Relaxed point defects in Na6Mg3Ge4Se12 (P2)

Each is one defect in a periodic cell, named by the atoms that it adds and removes. Nearby atoms may have rearranged, and its site needn't be the most stable one. Unless it was free, the lattice is the bulk crystal's, which may come from another functional.

Ge in place of one Na atom (Ge13Mg9Na17Se36, charge -2, atomic moments summing to 0.6 μB), relaxed in r2SCAN:
75
Lattice="0 -11.7699 0 -9.0288 0 7.5743 -11.3115 0 -7.6012" pbc="T T T"
Se -9.972 -2.294 -6.038
Se -10.141 -5.817 -5.772
Se -9.896 -9.628 -5.689
Ge -11.425 -0.228 -5.68
Ge -9.015 -8.064 -3.991
Na -12.477 -9.852 -3.881
Na -12.422 -5.81 -3.846
Na -5.66 -5.799 -3.762
Na -9.037 -3.817 -3.828
Na -9.062 -0.173 -3.84
Se -8.111 -9.681 -2.028
Se -14.793 -9.903 -1.858
Se -17.936 -7.902 -1.865
Se -11.23 -7.849 -1.925
Se -14.66 -5.758 -1.879
Se -18.103 -3.923 -1.874
Se -4.305 -11.747 -1.791
Se -4.411 -7.874 -1.836
Se -7.892 -5.737 -1.784
Se -11.392 -3.901 -1.758
Se -4.571 -3.886 -1.771
Se -11.286 -11.727 -1.745
Se -8.105 -2.172 -1.665
Se -14.742 -2.04 -1.677
Ge -6.766 -0.094 -1.636
Se -18.087 -11.705 -1.516
Ge -16.922 -5.863 -1.248
Ge -10.164 -5.853 -1.198
Ge -3.386 -5.848 -1.186
Ge -13.579 -0.034 -1.19
Mg -10.161 -9.806 -0.109
Na -6.811 -7.845 -0.054
Mg -3.398 -9.893 -0.014
Mg -16.943 -9.818 0.047
Na -13.528 -7.858 -0.041
Na -20.31 -7.845 -0.01
Mg -13.548 -3.96 -0.023
Mg -6.845 -3.911 -0.018
Mg -16.947 -1.912 -0.032
Mg -10.186 -1.929 -0.02
Mg -3.413 -1.894 -0.02
Ge -6.81 -0.007 0.808
Ge -16.913 -5.818 1.134
Ge -10.194 -5.875 1.182
Ge -3.384 -5.854 1.188
Ge -13.53 -0.032 1.184
Se -9.09 -11.707 1.536
Se -5.736 -2.026 1.528
Se -15.821 -11.718 1.747
Se -5.719 -9.884 1.723
Se -15.684 -3.887 1.712
Se -12.368 -2.043 1.652
Se -2.65 -0.018 1.681
Se -12.302 -9.898 1.83
Se -9.168 -7.907 1.819
Se -2.368 -7.888 1.827
Se -12.445 -5.757 1.829
Se -5.655 -5.747 1.816
Se -9.016 -3.916 1.785
Se -2.198 -3.898 1.763
Se -15.82 -7.81 1.867
Na -4.548 -7.954 3.708
Na -4.515 -3.709 3.708
Na -4.683 -0.115 3.747
Na -7.924 -9.976 3.844
Na -14.62 -9.822 3.802
Na -7.892 -5.863 3.764
Na -11.229 -7.964 3.882
Na -11.266 -3.703 3.86
Na -11.112 -0.115 3.869
Se -10.146 -5.745 5.734
Se -10.153 -9.921 5.925
Se -10.131 -1.98 6.069
Ge -9.037 -0.011 6.985
Mg -8.997 -3.91 7.539

Ge in place of one Mg atom (Ge13Mg8Na18Se36, charge -2), loosely relaxed in r2SCAN:
75
Lattice="0 -11.7699 0 -9.0288 0 7.5743 -11.3115 0 -7.6012" pbc="T T T"
Ge -11.253 -0.072 -6.977
Se -10.148 -2.026 -6.067
Se -10.027 -9.997 -5.951
Se -10.202 -5.75 -5.748
Na -12.265 -9.926 -3.999
Na -9.105 -7.917 -3.89
Na -9.135 -0.185 -3.906
Na -15.672 -0.089 -3.851
Na -5.648 -9.761 -3.765
Na -15.869 -7.916 -3.772
Na -12.471 -5.853 -3.775
Na -15.858 -3.756 -3.763
Na -9.138 -3.73 -3.837
Na -5.677 -5.67 -3.725
Se -14.403 -9.871 -2.06
Se -8.044 -9.912 -1.882
Se -11.214 -7.884 -1.842
Se -4.52 -7.846 -1.772
Se -14.711 -5.761 -1.798
Se -7.93 -5.735 -1.809
Se -18.14 -3.842 -1.762
Se -4.537 -11.729 -1.741
Se -11.373 -3.904 -1.737
Se -4.675 -3.908 -1.686
Se -14.598 -2.102 -1.692
Se -7.955 -2.069 -1.663
Se -11.159 -0.041 -1.698
Se -17.552 -11.675 -1.604
Ge -10.177 -5.867 -1.182
Ge -16.99 -5.838 -1.174
Ge -13.48 -0.071 -1.237
Ge -6.823 -0.039 -1.197
Ge -3.445 -5.853 -1.128
Mg -3.337 -9.825 -0.054
Ge -16.83 -9.967 -0.011
Mg -10.181 -9.835 -0.025
Na -13.632 -7.883 0.032
Na -6.824 -7.856 0.029
Na -0.022 -7.922 -0.006
Mg -6.798 -3.969 0.035
Mg -13.555 -3.947 0.029
Mg -0.079 -3.902 0.001
Mg -10.153 -1.961 0
Mg -16.923 -1.931 -0.036
Mg -3.438 -1.885 0.086
Ge -13.508 -0.048 1.141
Ge -10.19 -5.867 1.187
Ge -16.945 -5.806 1.215
Ge -3.42 -5.849 1.245
Ge -6.802 -0.022 1.176
Se -2.198 -11.702 1.558
Se -9.102 -11.725 1.697
Se -15.79 -3.784 1.712
Se -12.345 -2.048 1.666
Se -5.643 -2.029 1.689
Se -12.325 -9.905 1.826
Se -5.578 -9.907 1.848
Se -9.179 -7.902 1.835
Se -9 -3.889 1.756
Se -15.764 -0.028 1.822
Se -2.412 -7.885 1.885
Se -12.443 -5.765 1.85
Se -5.695 -5.747 1.884
Se -2.247 -3.905 1.873
Se -15.794 -7.629 2.093
Na -7.952 -5.766 3.837
Na -11.338 -0.142 3.847
Na -7.934 -9.817 3.87
Na -11.317 -7.934 3.882
Na -11.324 -3.798 3.855
Se -6.753 -7.772 5.661
Ge -8.97 -0.213 5.707
Se -10.371 -9.82 5.76
Se -10.212 -5.831 5.791
Se -10.506 -2.236 6.048

Ge in place of one Mg atom (Ge13Mg8Na18Se36, charge -4), relaxed in r2SCAN:
75
Lattice="0 -11.7699 0 -9.0288 0 7.5743 -11.3115 0 -7.6012" pbc="T T T"
Ge -11.359 -0.065 -6.961
Se -10.24 -2.033 -6.087
Se -10.359 -9.935 -5.871
Se -10.189 -5.756 -5.801
Na -9.103 -7.978 -3.959
Na -9.112 -3.713 -3.901
Na -9.26 -0.106 -3.93
Na -12.44 -10.07 -3.811
Na -12.442 -5.908 -3.807
Na -15.787 -7.965 -3.67
Na -15.772 -3.712 -3.717
Na -15.619 -0.109 -3.699
Se -8.035 -9.914 -1.887
Se -11.18 -7.908 -1.909
Se -7.911 -5.75 -1.881
Se -11.343 -3.943 -1.884
Se -14.529 -9.936 -1.753
Se -4.523 -7.863 -1.803
Se -14.693 -5.756 -1.815
Se -18.124 -3.782 -1.77
Se -17.712 -11.652 -1.709
Se -4.519 -11.729 -1.73
Se -4.683 -3.946 -1.705
Se -7.927 -2.057 -1.701
Se -11.26 -0.007 -1.585
Se -14.637 -2.037 -1.532
Ge -10.167 -5.881 -1.252
Ge -16.987 -5.797 -1.222
Ge -6.803 -0.024 -1.198
Ge -3.431 -5.884 -1.145
Ge -13.522 -0.065 -0.664
Mg -10.102 -1.928 -0.09
Ge -16.957 -9.965 -0.029
Mg -10.224 -9.844 0.019
Mg -3.346 -9.843 -0.04
Na -13.563 -7.901 0.032
Na -6.788 -7.859 -0.008
Mg -6.785 -4.015 -0.01
Mg -13.486 -3.901 0.019
Mg -0.079 -3.902 -0.032
Mg -16.952 -1.828 -0.021
Mg -3.469 -1.933 0.068
Ge -10.139 -5.88 1.13
Ge -3.402 -5.882 1.237
Ge -16.925 -5.799 1.174
Ge -6.768 -0.023 1.184
Se -12.041 -2.291 1.518
Se -2.309 -0.009 1.56
Se -9.052 -11.725 1.713
Se -16.194 -11.641 1.659
Se -8.881 -3.946 1.691
Se -15.786 -3.784 1.725
Se -5.646 -2.057 1.684
Se -12.207 -9.778 1.777
Se -9.058 -7.866 1.786
Se -12.391 -5.851 1.809
Ge -13.553 -0.207 1.845
Se -5.534 -9.913 1.867
Se -2.386 -7.908 1.892
Se -5.659 -5.747 1.865
Se -2.225 -3.943 1.865
Se -15.784 -7.639 2.034
Na -14.658 -9.826 3.692
Na -11.305 -7.97 3.781
Na -14.667 -5.689 3.783
Na -7.937 -5.691 3.777
Na -11.293 -3.823 3.778
Na -11.305 -0.127 3.779
Na -7.942 -9.821 3.863
Se -6.817 -7.639 5.52
Se -10.209 -5.849 5.748
Ge -9.045 -0.209 5.704
Se -10.396 -9.779 5.776
Se -10.551 -2.294 6.039
Na -9.041 -7.901 7.519

Ge in place of one Mg atom (Ge13Mg8Na18Se36, charge -1, atomic moments summing to 0.6 μB), relaxed in r2SCAN:
75
Lattice="0 -11.7699 0 -9.0288 0 7.5743 -11.3115 0 -7.6012" pbc="T T T"
Ge -11.288 -0.059 -6.733
Se -10.149 -2.03 -6.022
Se -10.055 -9.969 -5.868
Se -10.194 -5.749 -5.752
Na -12.337 -9.87 -3.916
Na -9.084 -0.183 -3.862
Na -5.665 -9.777 -3.779
Na -15.853 -7.902 -3.784
Na -9.069 -7.891 -3.84
Na -12.46 -5.837 -3.785
Na -5.671 -5.717 -3.752
Na -15.848 -3.763 -3.783
Na -9.112 -3.744 -3.816
Na -15.723 -0.126 -3.845
Se -14.546 -9.908 -1.999
Se -8.028 -9.922 -1.87
Se -18.056 -7.782 -1.941
Se -11.202 -7.892 -1.844
Se -4.474 -7.87 -1.793
Se -14.703 -5.761 -1.818
Se -7.923 -5.74 -1.82
Se -18.138 -3.847 -1.759
Se -17.765 -11.716 -1.683
Se -4.509 -11.73 -1.733
Se -11.369 -3.898 -1.748
Se -4.626 -3.901 -1.712
Se -14.656 -2.08 -1.688
Se -7.946 -2.063 -1.658
Se -11.181 -0.017 -1.712
Ge -10.177 -5.865 -1.19
Ge -3.419 -5.861 -1.151
Ge -16.978 -5.841 -1.186
Ge -13.497 -0.072 -1.23
Ge -6.803 -0.042 -1.185
Ge -16.905 -9.94 -0.025
Mg -10.176 -9.834 -0.012
Mg -3.371 -9.815 -0.033
Na -13.601 -7.882 0.008
Na -6.803 -7.86 0.013
Na -0.01 -7.885 0.002
Mg -13.561 -3.951 0.012
Mg -6.787 -3.961 0.02
Mg -0.045 -3.933 0.001
Mg -16.93 -1.955 -0.04
Mg -10.156 -1.958 -0.004
Mg -3.416 -1.913 0.037
Ge -13.521 -0.054 1.142
Ge -10.184 -5.859 1.177
Ge -16.944 -5.824 1.198
Ge -3.405 -5.848 1.218
Ge -6.784 -0.032 1.184
Se -2.25 -11.712 1.619
Se -9.084 -11.734 1.72
Se -8.993 -3.885 1.747
Se -15.787 -3.812 1.714
Se -12.359 -2.054 1.655
Se -5.619 -2.039 1.673
Se -12.334 -9.918 1.834
Se -5.562 -9.91 1.847
Se -9.172 -7.896 1.819
Se -12.44 -5.766 1.836
Se -2.224 -3.891 1.814
Se -15.806 -0.031 1.752
Se -2.395 -7.883 1.863
Se -5.674 -5.748 1.86
Se -15.822 -7.701 2.014
Na -7.931 -9.793 3.817
Na -11.315 -7.901 3.825
Na -7.933 -5.769 3.807
Na -11.317 -3.798 3.813
Na -11.305 -0.158 3.822
Se -10.328 -9.823 5.74
Se -10.188 -5.807 5.77
Se -10.383 -2.18 5.978
Ge -9.011 -0.109 6.021

Ge in place of one Mg atom (Ge13Mg8Na18Se36, charge -3, atomic moments summing to 0.6 μB), relaxed in r2SCAN:
75
Lattice="0 -11.7699 0 -9.0288 0 7.5743 -11.3115 0 -7.6012" pbc="T T T"
Ge -11.379 -0.063 -6.704
Se -10.257 -2.06 -6.031
Se -10.175 -5.759 -5.809
Se -10.406 -9.912 -5.738
Na -9.061 -7.95 -3.905
Na -9.069 -3.734 -3.88
Na -9.228 -0.101 -3.858
Na -12.423 -5.885 -3.832
Na -12.513 -10.023 -3.723
Na -15.778 -7.954 -3.691
Na -15.76 -3.725 -3.745
Na -15.668 -0.149 -3.714
Se -8.012 -9.916 -1.875
Se -11.173 -7.906 -1.907
Se -7.899 -5.755 -1.895
Se -11.334 -3.927 -1.891
Se -17.884 -11.723 -1.795
Se -4.472 -7.88 -1.827
Se -14.681 -5.759 -1.844
Se -18.118 -3.79 -1.762
Se -4.496 -11.728 -1.718
Se -14.681 -9.969 -1.704
Se -4.627 -3.922 -1.736
Se -7.924 -2.048 -1.702
Se -11.307 -11.744 -1.575
Se -14.676 -2.035 -1.542
Ge -10.163 -5.871 -1.262
Ge -3.409 -5.882 -1.169
Ge -16.97 -5.808 -1.24
Ge -6.788 -0.028 -1.189
Ge -13.567 -0.073 -0.646
Mg -10.112 -1.917 -0.096
Ge -17.013 -9.973 -0.043
Mg -10.222 -9.84 0.033
Mg -3.369 -9.837 -0.018
Na -13.549 -7.916 0.018
Na -6.769 -7.857 -0.024
Mg -6.775 -3.997 -0.033
Mg -13.488 -3.904 0.003
Mg -3.44 -1.953 0.018
Mg -16.966 -1.883 -0.026
Ge -10.132 -5.867 1.117
Ge -3.4 -5.881 1.206
Ge -16.918 -5.821 1.153
Ge -6.752 -0.031 1.19
Se -12.061 -2.266 1.514
Se -16.263 -11.662 1.598
Se -2.356 -0.026 1.608
Se -9.035 -11.731 1.74
Se -8.887 -3.928 1.673
Se -15.776 -3.815 1.721
Se -5.623 -2.064 1.664
Se -12.211 -9.808 1.788
Se -9.055 -7.856 1.769
Se -12.389 -5.842 1.786
Se -5.651 -5.742 1.831
Se -2.211 -3.928 1.789
Se -5.524 -9.911 1.867
Se -2.372 -7.901 1.866
Ge -13.585 -0.218 1.855
Se -15.81 -7.709 1.966
Na -14.659 -9.825 3.696
Na -11.295 -7.946 3.722
Na -7.916 -5.684 3.745
Na -11.288 -3.82 3.74
Na -7.929 -9.791 3.81
Na -14.66 -5.736 3.756
Na -11.271 -0.132 3.766
Se -6.813 -7.637 5.497
Se -10.185 -5.825 5.733
Se -10.354 -9.783 5.757
Se -10.423 -2.211 5.953
Ge -9.076 -0.102 6.032
Na -9.003 -7.887 7.539
Mg -9.077 -3.931 7.528

Ge in place of one Se atom (Ge13Mg9Na18Se35, charge +2), loosely relaxed in r2SCAN:
75
Lattice="0 -11.7699 0 -9.0288 0 7.5743 -11.3115 0 -7.6012" pbc="T T T"
Na -11.329 -7.823 -7.577
Mg -11.297 -3.992 -7.588
Ge -11.302 -0.032 -6.429
Se -10.095 -2.048 -5.983
Se -10.069 -9.914 -5.762
Se -10.122 -5.751 -5.794
Na -9.07 -7.87 -3.873
Na -12.419 -5.828 -3.915
Na -12.499 -9.786 -3.815
Na -5.696 -9.745 -3.794
Na -5.65 -6.116 -3.772
Na -9.222 -3.827 -3.838
Na -9.233 -0.105 -3.738
Se -8.047 -9.923 -1.89
Se -11.207 -7.91 -1.864
Se -14.667 -5.805 -1.874
Se -7.913 -5.73 -1.895
Se -4.574 -3.913 -1.859
Se -7.783 -2.055 -1.871
Se -18.062 -11.571 -1.779
Se -14.829 -10.01 -1.779
Se -4.392 -7.923 -1.842
Se -17.986 -7.692 -1.818
Se -11.273 -3.847 -1.82
Se -4.443 -11.701 -1.749
Se -18.13 -3.856 -1.743
Se -14.811 -2.147 -1.553
Se -11.33 -0.057 -1.63
Ge -10.159 -5.894 -1.239
Ge -3.373 -5.877 -1.242
Ge -6.744 0 -1.239
Ge -13.641 -0.14 -1.104
Ge -16.877 -5.747 -0.981
Mg -13.372 -4.099 -0.309
Mg -17.198 -1.787 -0.314
Mg -9.915 -2.023 -0.216
Mg -17.166 -9.526 -0.136
Mg -6.732 -3.99 -0.053
Mg -10.173 -9.844 -0.038
Mg -3.379 -9.812 0.007
Na -13.581 -7.923 -0.011
Na -6.794 -7.884 -0.041
Mg -3.369 -1.904 -0.014
Ge -10.199 -5.848 1.127
Ge -3.415 -5.835 1.133
Ge -6.795 -0.085 1.129
Ge -13.599 -0.11 1.27
Ge -16.738 -5.63 1.447
Se -5.612 -2.078 1.59
Se -9.13 -0.051 1.599
Se -2.288 -11.733 1.73
Se -9.005 -3.859 1.652
Se -2.227 -3.868 1.707
Se -5.607 -9.951 1.837
Se -15.942 -7.954 1.754
Se -9.211 -7.887 1.791
Se -2.411 -7.873 1.799
Se -5.682 -5.763 1.765
Se -12.489 -5.72 1.751
Se -12.369 -10.015 1.907
Se -12.75 -2.269 1.888
Se -15.859 -0.48 2.008
Ge -15.021 -2.718 3.023
Na -7.924 -9.703 3.766
Na -11.272 -7.907 3.797
Na -4.54 -7.88 3.803
Na -7.863 -5.751 3.778
Na -11.114 -3.81 3.801
Na -4.534 -3.814 3.772
Na -11.225 -0.157 3.825
Na -4.527 -0.196 3.753
Se -10.248 -9.886 5.733
Se -10.137 -5.777 5.715
Se -10.181 -2.046 5.917
Ge -9.056 -0.018 6.387

Ge in place of one Se atom (Ge13Mg9Na18Se35, charge +4), loosely relaxed in r2SCAN:
75
Lattice="0 -11.7699 0 -9.0288 0 7.5743 -11.3115 0 -7.6012" pbc="T T T"
Ge -11.282 -0.045 -6.424
Se -10.028 -2.074 -6.025
Se -10.019 -9.95 -5.75
Se -10.171 -5.738 -5.715
Na -12.44 -5.968 -3.872
Na -12.452 -9.824 -3.801
Na -8.96 -3.778 -3.82
Na -9.003 -7.999 -3.697
Na -5.553 -5.99 -3.686
Na -9.13 -0.16 -3.708
Na -5.563 -9.798 -3.546
Se -11.214 -3.847 -1.954
Se -11.209 -7.896 -1.853
Se -14.645 -5.847 -1.928
Se -7.868 -5.776 -1.88
Se -14.864 -10.047 -1.811
Se -8.009 -9.961 -1.83
Se -4.383 -7.881 -1.772
Se -7.815 -2.083 -1.768
Se -4.437 -11.736 -1.651
Se -17.971 -7.815 -1.701
Se -4.562 -3.893 -1.749
Se -11.325 -0.062 -1.675
Ge -10.127 -5.876 -1.271
Ge -16.864 -5.747 -1.275
Ge -6.742 -0.066 -1.164
Ge -3.381 -5.843 -1.133
Se -14.842 -2.179 -1.092
Ge -13.571 -0.045 -1.03
Mg -17.477 -1.848 -0.523
Mg -13.2 -4.206 -0.421
Mg -9.937 -1.981 -0.162
Mg -17.044 -9.891 -0.063
Mg -10.101 -9.807 -0.025
Na -13.534 -7.907 -0.039
Na -6.791 -7.858 0.006
Na -0.126 -7.907 0.034
Mg -6.725 -3.969 0.007
Mg -0.128 -3.945 0.006
Mg -3.403 -1.954 0.027
Mg -3.433 -9.84 0.074
Ge -17.228 -6.403 0.973
Ge -10.222 -5.775 1.1
Ge -3.397 -5.873 1.231
Ge -6.825 -0.087 1.196
Ge -13.447 -11.577 1.319
Ge -15.081 -2.439 1.623
Se -12.544 -5.602 1.695
Se -9.052 -3.813 1.688
Se -5.624 -2.063 1.697
Se -9.162 -0.017 1.655
Se -15.884 -8.043 1.83
Se -9.24 -7.796 1.81
Se -2.183 -3.906 1.813
Se -2.248 -0.021 1.775
Se -5.662 -9.916 1.851
Se -12.236 -9.743 1.931
Se -2.407 -7.93 1.869
Se -5.663 -5.766 1.863
Se -12.642 -1.998 1.901
Se -15.767 -0.041 1.935
Na -8.05 -9.733 3.698
Na -4.599 -7.958 3.746
Na -7.978 -5.797 3.693
Na -4.484 -3.773 3.743
Na -4.541 -0.084 3.667
Na -11.236 -3.783 3.846
Na -11.225 -7.808 3.918
Na -11.265 -0.104 3.879
Se -6.812 -11.585 5.71
Se -6.897 -3.94 5.721
Se -10.3 -9.883 5.768
Se -10.14 -5.748 5.791
Se -10.181 -2.048 5.922
Ge -9.101 -0.006 6.388

Ge in place of one Se atom (Ge13Mg9Na18Se35, charge -2), loosely relaxed in r2SCAN:
75
Lattice="0 -11.7699 0 -9.0288 0 7.5743 -11.3115 0 -7.6012" pbc="T T T"
Ge -11.32 -11.583 -6.008
Se -10.141 -1.991 -5.961
Se -9.298 -9.389 -5.802
Se -10.257 -5.618 -5.824
Na -12.322 -9.771 -3.872
Na -9.058 -3.702 -3.909
Na -9.006 0 -3.949
Na -5.636 -9.819 -3.777
Na -5.762 -5.867 -3.8
Na -12.423 -5.8 -3.835
Na -8.963 -7.702 -3.627
Se -14.644 -9.961 -2.035
Se -14.706 -5.77 -1.865
Se -4.527 -11.749 -1.769
Se -8.035 -9.923 -1.815
Se -11.203 -7.886 -1.82
Se -4.437 -7.889 -1.813
Se -7.938 -5.7 -1.776
Se -11.384 -3.883 -1.751
Se -4.601 -3.901 -1.759
Se -18.137 -3.843 -1.826
Se -11.202 -0.002 -1.769
Se -18.07 -11.749 -1.718
Se -14.723 -2.064 -1.713
Se -7.967 -2.06 -1.678
Ge -3.386 -5.863 -1.198
Ge -10.212 -5.84 -1.156
Ge -13.506 -0.093 -1.239
Ge -6.812 -0.056 -1.182
Ge -16.992 -5.833 -1.137
Mg -16.824 -9.778 -0.352
Na -13.638 -7.929 -0.061
Mg -10.175 -9.87 -0.006
Mg -3.383 -9.886 0.003
Na -6.801 -7.867 0.001
Na -20.213 -7.844 0.002
Mg -13.632 -3.986 -0.029
Mg -6.796 -3.938 0.012
Mg -20.288 -3.839 -0.036
Mg -16.984 -1.954 -0.021
Mg -10.172 -1.959 -0.032
Mg -3.39 -1.955 -0.016
Ge -13.514 -0.086 1.137
Ge -10.222 -5.878 1.212
Ge -3.367 -5.858 1.172
Ge -6.807 -0.068 1.183
Ge -16.969 -6.024 1.257
Se -12.342 -2.089 1.612
Se -2.501 -0.072 1.608
Se -15.785 -0.016 1.649
Se -15.782 -3.924 1.653
Se -5.675 -2.087 1.658
Se -9.111 -0.006 1.708
Se -12.288 -9.954 1.816
Se -5.654 -9.909 1.849
Ge -16.032 -8.199 1.807
Se -9.171 -7.901 1.826
Se -2.369 -7.914 1.812
Se -5.646 -5.768 1.798
Se -9.012 -3.91 1.766
Se -2.237 -3.878 1.768
Se -12.488 -5.79 1.851
Na -4.504 -0.169 3.733
Na -11.285 -7.926 3.839
Na -4.5 -7.869 3.766
Na -7.876 -5.809 3.78
Na -4.534 -3.793 3.799
Na -11.3 -3.719 3.833
Na -7.943 -9.858 3.857
Na -11.219 -0.138 3.854
Se -6.68 -7.833 5.587
Se -10.167 -5.728 5.709
Se -10.252 -9.889 5.803
Se -10.18 -1.964 6
Ge -9.024 -11.728 6.728

Ge in place of one Se atom (Ge13Mg9Na18Se35, charge -4), loosely relaxed in r2SCAN:
75
Lattice="0 -11.7699 0 -9.0288 0 7.5743 -11.3115 0 -7.6012" pbc="T T T"
Ge -11.264 -11.594 -5.985
Se -10.118 -2.019 -5.958
Se -9.316 -9.381 -5.77
Se -10.212 -5.599 -5.828
Na -12.374 -9.778 -3.898
Na -12.383 -5.83 -3.866
Na -8.984 -3.675 -3.861
Na -5.725 -5.937 -3.83
Na -8.936 -0.028 -3.825
Na -5.753 -9.927 -3.65
Na -8.89 -7.827 -3.507
Se -14.706 -9.939 -2.055
Se -11.28 -11.738 -1.864
Se -4.399 -7.893 -1.878
Se -14.703 -5.754 -1.905
Se -4.568 -3.948 -1.919
Se -11.233 -7.846 -1.827
Se -7.931 -5.699 -1.801
Se -18.124 -3.858 -1.836
Se -11.384 -3.867 -1.776
Se -14.759 -2.053 -1.765
Se -18.063 -11.738 -1.691
Se -8.032 -9.975 -1.666
Se -4.613 -11.737 -1.616
Se -7.986 -2.01 -1.549
Ge -3.363 -5.867 -1.262
Ge -13.554 -0.074 -1.283
Ge -10.202 -5.81 -1.161
Ge -16.975 -5.852 -1.145
Ge -6.849 -0.056 -0.621
Mg -16.831 -9.791 -0.316
Na -13.684 -7.893 -0.12
Mg -13.638 -3.961 -0.083
Mg -20.284 -3.855 -0.056
Mg -3.361 -1.88 -0.073
Mg -10.23 -9.844 -0.039
Na -6.768 -7.896 -0.032
Na -20.181 -7.819 -0.018
Mg -6.727 -3.897 -0.035
Mg -16.991 -1.971 -0.042
Mg -10.184 -1.867 0.004
Mg -3.461 -9.908 0.071
Ge -3.318 -5.865 1.119
Ge -13.569 -0.062 1.101
Ge -10.202 -5.845 1.212
Ge -16.944 -6.038 1.261
Se -5.38 -2.294 1.474
Se -9.51 -11.674 1.615
Se -15.76 -3.934 1.624
Se -12.446 -2.099 1.57
Se -15.848 -0.061 1.61
Se -5.601 -5.84 1.74
Se -2.116 -3.939 1.729
Se -2.424 -0.071 1.655
Se -12.534 -9.845 1.808
Se -5.532 -9.748 1.751
Ge -16.024 -8.216 1.834
Se -9.173 -7.875 1.812
Se -2.248 -7.876 1.77
Se -12.486 -5.77 1.798
Se -8.996 -3.89 1.784
Ge -6.885 -0.198 1.886
Na -4.516 -7.905 3.636
Na -4.51 -0.132 3.639
Na -7.831 -5.822 3.73
Na -4.509 -3.81 3.696
Na -7.943 -9.886 3.777
Na -11.272 -7.956 3.797
Na -11.267 -3.697 3.784
Na -11.336 -0.061 3.865
Se -6.659 -7.848 5.574
Se -10.128 -5.731 5.658
Se -10.24 -9.875 5.821
Se -10.161 -1.95 5.984
Ge -9.016 -11.709 6.743

Ge in place of one Se atom (Ge13Mg9Na18Se35, charge +3, atomic moments summing to 0.6 μB), loosely relaxed in r2SCAN:
75
Lattice="0 -11.7699 0 -9.0288 0 7.5743 -11.3115 0 -7.6012" pbc="T T T"
Ge -11.295 -0.025 -6.435
Se -10.095 -2.051 -5.989
Se -10.024 -9.918 -5.786
Se -10.18 -5.754 -5.754
Na -12.468 -5.832 -3.885
Na -12.497 -9.785 -3.814
Na -9.072 -7.924 -3.808
Na -5.637 -6.122 -3.751
Na -9.207 -3.784 -3.819
Na -5.651 -9.771 -3.72
Na -9.242 -0.098 -3.718
Se -8.037 -9.928 -1.877
Se -11.226 -7.9 -1.868
Se -7.917 -5.725 -1.913
Se -4.576 -3.89 -1.868
Se -7.742 -2.061 -1.889
Se -18.067 -11.594 -1.801
Se -14.84 -10 -1.758
Se -4.378 -7.906 -1.829
Se -17.997 -7.695 -1.842
Se -14.663 -5.81 -1.843
Se -11.278 -3.837 -1.84
Se -4.425 -11.692 -1.732
Se -18.144 -3.842 -1.75
Se -11.345 -0.049 -1.614
Se -14.822 -2.147 -1.515
Ge -10.168 -5.884 -1.256
Ge -3.364 -5.856 -1.249
Ge -6.727 -0.002 -1.231
Ge -16.89 -5.733 -1.108
Ge -13.653 -0.134 -1.081
Mg -13.342 -4.069 -0.297
Mg -17.198 -1.768 -0.29
Mg -17.174 -9.577 -0.194
Mg -9.897 -2.019 -0.231
Mg -6.732 -3.987 -0.051
Mg -10.166 -9.838 -0.033
Mg -3.378 -9.805 0.015
Na -13.559 -7.934 0.003
Na -6.793 -7.878 -0.041
Na -0.05 -7.858 -0.001
Mg -0.039 -3.946 -0.008
Mg -3.373 -1.878 -0.001
Ge -10.207 -5.835 1.111
Ge -3.411 -5.82 1.129
Ge -6.793 -0.089 1.134
Ge -16.914 -5.878 1.325
Ge -13.582 -0.087 1.295
Se -9.012 -3.851 1.638
Se -5.607 -2.078 1.596
Se -9.129 -0.056 1.593
Se -2.273 -11.714 1.742
Se -12.506 -5.702 1.744
Se -2.219 -3.86 1.716
Se -5.609 -9.948 1.831
Se -15.947 -8.007 1.789
Se -9.221 -7.87 1.782
Se -2.397 -7.855 1.793
Se -5.674 -5.76 1.763
Se -12.369 -9.986 1.922
Se -12.717 -2.242 1.921
Se -15.805 -0.501 2.118
Ge -14.953 -2.733 3.009
Na -7.94 -9.73 3.725
Na -7.883 -5.744 3.732
Na -4.527 -0.181 3.747
Na -11.267 -7.903 3.804
Na -4.543 -7.899 3.767
Na -11.088 -3.812 3.806
Na -4.512 -3.795 3.751
Na -11.22 -0.151 3.823
Se -10.241 -9.884 5.724
Se -10.12 -5.77 5.727
Se -10.194 -2.035 5.916
Ge -9.058 -0.016 6.38
